Relaxed structures: Zn0.1875Cd0.8125Se/Cd0.1875Mg0.8125Se0.8125Te0.1875 on Zn0.125Cd0.875Se(001)

Each layer is strained to the substrate's lattice, and an alloy is one quasirandom cell.

Bulk Cd0.1875Mg0.8125Se0.8125Te0.1875, strained in its (001) plane (3 Cd, 13 Mg, 13 Se and 3 Te atoms), relaxed in r2SCAN+rVV10:
32
Lattice="8.5659 0 0 0 8.5659 0 0 0 12.1181" pbc="T T T"
Mg 4.173 8.56 0.629
Mg 4.281 4.288 0.741
Cd 0.078 8.563 0.685
Cd 0.015 4.269 0.791
Se 2.222 4.309 2.265
Se 6.36 4.333 2.278
Se 2.214 8.538 2.276
Te 6.364 8.559 2.28
Mg 2.281 2.163 3.647
Mg 6.288 2.281 3.804
Mg 2.168 6.401 3.761
Mg 6.401 6.338 3.916
Te 0.047 2.137 5.252
Se 4.233 2.176 5.329
Se 0.046 6.423 5.253
Se 4.236 6.389 5.324
Mg 4.166 8.564 6.74
Mg 4.256 4.284 6.831
Mg 0.116 8.449 6.82
Cd 0.015 4.352 6.938
Te 6.402 8.545 8.343
Se 2.223 4.307 8.402
Se 6.341 4.286 8.384
Se 2.167 8.555 8.372
Mg 2.169 2.162 9.814
Mg 6.4 2.227 9.927
Mg 6.392 6.319 9.947
Mg 2.172 6.423 9.851
Se 0.038 2.174 11.273
Se 0.03 6.379 11.281
Se 4.248 2.174 11.364
Se 4.249 6.389 11.369

A superlattice of the two layers (25 Cd, 19 Mg, 43 Se, 5 Te and 4 Zn atoms), relaxed in r2SCAN:
96
Lattice="8.5659 0 0 0 8.5659 0 0 0 36.1224" pbc="T T T"
Cd 4.26 4.294 0.72
Cd 0.037 4.371 0.7
Zn 0.015 8.477 0.699
Cd 4.298 8.553 0.69
Se 2.035 8.533 2.12
Se 6.557 8.532 2.115
Se 6.442 4.296 2.215
Se 2.137 4.297 2.274
Cd 2.062 2.088 3.716
Cd 6.515 2.106 3.692
Cd 6.495 6.442 3.747
Cd 2.082 6.463 3.771
Se 4.294 2.125 5.137
Se 4.294 6.43 5.197
Se 8.564 2.132 5.379
Se 8.564 6.42 5.403
Zn -0.001 0 6.682
Cd 4.286 0.014 6.704
Zn 0.002 4.269 6.692
Cd 4.285 4.259 6.696
Se 2.02 0.001 8.079
Se 6.548 0.001 8.079
Se 2.018 4.275 8.108
Se 6.552 4.275 8.107
Cd 6.506 2.121 9.647
Cd 2.058 6.438 9.644
Cd 6.505 6.439 9.639
Cd 2.058 2.122 9.652
Se 4.285 2.134 11.081
Se 4.285 6.43 11.078
Se 8.561 2.028 11.304
Se 8.561 6.541 11.304
Cd 4.301 4.283 12.613
Cd 4.281 8.564 12.645
Zn 8.56 0.004 12.714
Cd 8.544 4.283 12.701
Se 2.045 0.009 14.1
Se 6.513 0.008 14.108
Se 2.167 4.279 14.162
Se 6.394 4.278 14.221
Cd 2.142 2.136 15.688
Cd 6.416 2.106 15.732
Cd 2.124 6.435 15.664
Cd 6.432 6.463 15.71
Se 0.014 6.411 17.247
Se 4.259 6.424 17.232
Se 0.014 2.157 17.254
Se 4.26 2.152 17.287
Mg 4.155 8.545 18.639
Mg 4.285 4.317 18.703
Cd 0.075 0 18.784
Cd 8.554 4.284 18.836
Se 2.235 4.315 20.255
Se 6.324 4.326 20.292
Se 2.232 8.538 20.318
Te 6.326 8.541 20.309
Mg 2.285 2.171 21.655
Mg 6.274 2.268 21.799
Mg 2.174 6.395 21.77
Mg 6.402 6.318 21.918
Te 0.038 2.126 23.23
Se 0.046 6.426 23.239
Se 4.231 2.188 23.327
Se 4.239 6.386 23.319
Mg 4.174 8.565 24.699
Mg 4.261 4.293 24.819
Mg 0.119 8.444 24.808
Cd 0.009 4.346 24.906
Se 2.179 8.555 26.326
Te 6.397 8.56 26.318
Se 2.221 4.299 26.357
Se 6.339 4.3 26.351
Mg 2.17 2.156 27.756
Mg 2.179 6.417 27.775
Mg 6.391 2.252 27.889
Mg 6.388 6.326 27.905
Se 0.04 2.196 29.19
Se 0.042 6.38 29.192
Se 4.234 2.2 29.309
Se 4.237 6.38 29.302
Mg 4.167 8.561 30.635
Cd 0.078 0.007 30.69
Cd 0.038 4.285 30.831
Mg 4.25 4.307 30.818
Se 6.374 4.326 32.3
Se 2.211 8.545 32.271
Te 6.361 8.549 32.263
Se 2.201 4.316 32.365
Mg 2.258 2.118 33.689
Mg 6.318 2.255 33.786
Mg 2.148 6.464 33.8
Mg 6.443 6.342 33.897
Se 4.27 6.41 35.25
Te 0.029 2.048 35.297
Se 4.261 2.155 35.273
Se 0.034 6.531 35.294
